Relaxed structures: Fm-3m Au(111) on I4/mmm Pt2Si(101)

13 cells of Au(111) on 7 of Pt2Si(101), with [13-4] along [15-1]; the film is strained by +4.0% and −0.6% in the plane and −2.3% along its normal. The learned potential PET-MAD placed the film on the substrate, for up to three pairs of terminations. DFT then relaxed up to 6 Å on each side of the interface, with the rest of the substrate held and the rest of the film rigid, and the same atoms of each slab alone.

The interface (Au65Pt56Si28), relaxed in r2SCAN+rVV10:
149
Lattice="-9.8447 3.5694 0 -7.8758 -7.1388 0 0 0 35.84" pbc="T T F"
Pt -9.848 -5.553 6.595
Pt -15.754 -1.983 6.595
Pt -11.816 -1.983 6.595
Pt -7.878 -1.983 6.595
Pt -3.941 -1.983 6.595
Pt -9.848 1.586 6.595
Pt -5.91 1.586 6.595
Si -7.877 -6.762 7.074
Si -13.784 -3.193 7.074
Si -9.846 -3.193 7.074
Si -5.908 -3.193 7.074
Si -11.815 0.376 7.074
Si -7.877 0.376 7.074
Si -3.939 0.376 7.074
Pt -11.815 -4.35 8.035
Pt -7.877 -4.35 8.035
Pt -13.784 -0.781 8.035
Pt -9.846 -0.781 8.035
Pt -5.909 -0.781 8.035
Pt -1.971 -0.781 8.035
Pt -7.877 2.788 8.035
Pt -7.877 -6.721 9.611
Pt -13.783 -3.152 9.611
Pt -9.845 -3.152 9.611
Pt -5.908 -3.152 9.611
Pt -11.814 0.417 9.611
Pt -7.876 0.417 9.611
Pt -3.939 0.418 9.611
Si -11.814 -4.371 10.443
Si -7.876 -4.371 10.443
Si -13.783 -0.802 10.443
Si -9.845 -0.802 10.443
Si -5.907 -0.802 10.443
Si -1.969 -0.802 10.443
Si -7.876 2.768 10.443
Pt -9.845 -5.586 11.248
Pt -15.752 -2.017 11.248
Pt -11.814 -2.017 11.248
Pt -7.876 -2.017 11.248
Pt -3.938 -2.017 11.248
Pt -9.845 1.553 11.248
Pt -5.907 1.553 11.248
Pt -11.814 -4.5 12.89
Pt -7.876 -4.5 12.89
Pt -13.783 -0.931 12.89
Pt -9.845 -0.931 12.89
Pt -5.907 -0.931 12.89
Pt -1.969 -0.931 12.89
Pt -7.876 2.639 12.89
Si -9.844 -5.702 13.689
Si -15.75 -2.139 13.686
Si -11.812 -2.142 13.702
Si -7.871 -2.135 13.704
Si -3.928 -2.146 13.696
Si -9.851 1.428 13.703
Si -5.915 1.43 13.694
Pt -7.881 -6.91 14.509
Pt -13.787 -3.347 14.509
Pt -9.838 -3.336 14.534
Pt -5.901 -3.345 14.517
Pt -11.811 0.213 14.542
Pt -7.887 0.226 14.539
Pt -3.941 0.228 14.513
Pt -9.837 -5.698 16.106
Pt -11.839 -2.185 16.123
Pt -7.837 -2.154 16.128
Pt -3.944 -2.153 16.117
Pt -15.754 -2.15 16.088
Pt -5.923 1.444 16.112
Pt -9.862 1.467 16.129
Si -7.894 -6.89 17.03
Si -13.776 -3.344 17.048
Si -3.946 0.257 16.986
Si -9.835 -3.325 17.066
Si -5.898 -3.305 17.058
Si -11.843 0.26 17.069
Si -7.869 0.274 17.069
Pt -9.851 -0.946 17.521
Pt -11.803 -4.57 17.712
Pt -7.851 -4.542 17.687
Pt -13.805 -0.998 17.676
Pt -5.877 -0.92 17.706
Pt -2.017 -0.926 17.702
Pt -7.89 2.648 17.695
Au -7.455 -6.561 19.662
Au -10.298 -6.063 19.738
Au -5.834 -3.878 19.675
Au -14.346 -3.104 19.694
Au -4.004 -1.447 19.796
Au -5.324 1.175 19.78
Au -8.784 -3.609 20.013
Au -12.663 -0.54 20.033
Au -8.146 1.327 20.012
Au -11.579 -3.281 20.056
Au -7.04 -1.317 20.089
Au -10.946 1.749 20.071
Au -9.875 -0.951 20.164
Au -15.764 -2.085 22.06
Au -8.762 -5.478 22.159
Au -11.647 -5.162 22.183
Au -4.327 -3.147 22.19
Au -2.577 -0.696 22.197
Au -5.426 -0.421 22.211
Au -6.6 2.359 22.16
Au -9.451 2.632 22.246
Au -7.136 -3.026 22.273
Au -10.033 -2.691 22.347
Au -12.966 -2.326 22.264
Au -8.302 -0.167 22.351
Au -11.246 0.134 22.351
Au -7.272 -4.624 24.543
Au -10.15 -4.349 24.543
Au -13.028 -4.075 24.543
Au -15.905 -3.8 24.543
Au -2.729 -2.427 24.543
Au -5.606 -2.153 24.543
Au -8.484 -1.878 24.543
Au -11.362 -1.604 24.543
Au -14.239 -1.329 24.543
Au -1.063 0.044 24.543
Au -3.94 0.318 24.543
Au -6.818 0.593 24.543
Au -9.696 0.867 24.543
Au -7.418 -6.348 26.853
Au -10.296 -6.074 26.853
Au -5.752 -3.877 26.853
Au -8.63 -3.603 26.853
Au -11.507 -3.328 26.853
Au -14.385 -3.054 26.853
Au -4.086 -1.406 26.853
Au -6.964 -1.132 26.853
Au -9.841 -0.857 26.853
Au -12.719 -0.583 26.853
Au -5.298 1.339 26.853
Au -8.175 1.614 26.853
Au -11.053 1.889 26.853
Au -8.775 -5.322 29.214
Au -11.653 -5.048 29.214
Au -4.231 -3.126 29.214
Au -7.109 -2.851 29.214
Au -9.986 -2.576 29.214
Au -12.864 -2.302 29.214
Au -15.742 -2.027 29.214
Au -2.565 -0.655 29.214
Au -5.443 -0.38 29.214
Au -8.32 -0.105 29.214
Au -11.198 0.169 29.214
Au -6.654 2.366 29.214
Au -9.532 2.64 29.214

The strained slab of Fm-3m Au(111) alone (Au65), relaxed in r2SCAN+rVV10:
65
Lattice="-9.8447 3.5694 0 -7.8758 -7.1388 0 0 0 22.4" pbc="T T F"
Au -7.425 -6.432 6.607
Au -10.303 -6.157 6.608
Au -5.76 -3.961 6.607
Au -8.637 -3.686 6.607
Au -11.515 -3.41 6.607
Au -14.392 -3.138 6.607
Au -4.093 -1.49 6.607
Au -6.971 -1.215 6.607
Au -9.848 -0.94 6.607
Au -12.727 -0.666 6.607
Au -5.305 1.256 6.608
Au -8.183 1.531 6.607
Au -11.06 1.805 6.607
Au -8.786 -5.378 8.918
Au -11.663 -5.103 8.918
Au -4.242 -3.182 8.918
Au -7.12 -2.907 8.918
Au -9.997 -2.632 8.918
Au -12.875 -2.358 8.918
Au -15.752 -2.083 8.918
Au -2.576 -0.711 8.918
Au -5.453 -0.436 8.918
Au -8.331 -0.161 8.918
Au -11.209 0.113 8.918
Au -6.665 2.309 8.918
Au -9.543 2.585 8.918
Au -7.262 -4.623 11.2
Au -10.14 -4.348 11.2
Au -13.017 -4.074 11.2
Au -15.895 -3.799 11.2
Au -2.718 -2.426 11.2
Au -5.596 -2.152 11.2
Au -8.473 -1.877 11.2
Au -11.351 -1.602 11.2
Au -14.229 -1.328 11.2
Au -1.052 0.045 11.2
Au -3.93 0.319 11.2
Au -6.807 0.594 11.2
Au -9.685 0.869 11.2
Au -7.407 -6.347 13.509
Au -10.285 -6.073 13.509
Au -5.742 -3.876 13.509
Au -8.619 -3.602 13.509
Au -11.497 -3.327 13.509
Au -14.375 -3.052 13.509
Au -4.075 -1.405 13.509
Au -6.953 -1.131 13.509
Au -9.831 -0.856 13.509
Au -12.708 -0.581 13.509
Au -5.287 1.341 13.509
Au -8.165 1.615 13.509
Au -11.043 1.89 13.509
Au -8.764 -5.321 15.871
Au -11.642 -5.046 15.871
Au -4.221 -3.124 15.871
Au -7.098 -2.85 15.871
Au -9.976 -2.575 15.871
Au -12.854 -2.301 15.871
Au -15.731 -2.026 15.871
Au -2.555 -0.653 15.871
Au -5.432 -0.379 15.871
Au -8.31 -0.104 15.871
Au -11.188 0.17 15.871
Au -6.644 2.367 15.871
Au -9.522 2.641 15.871
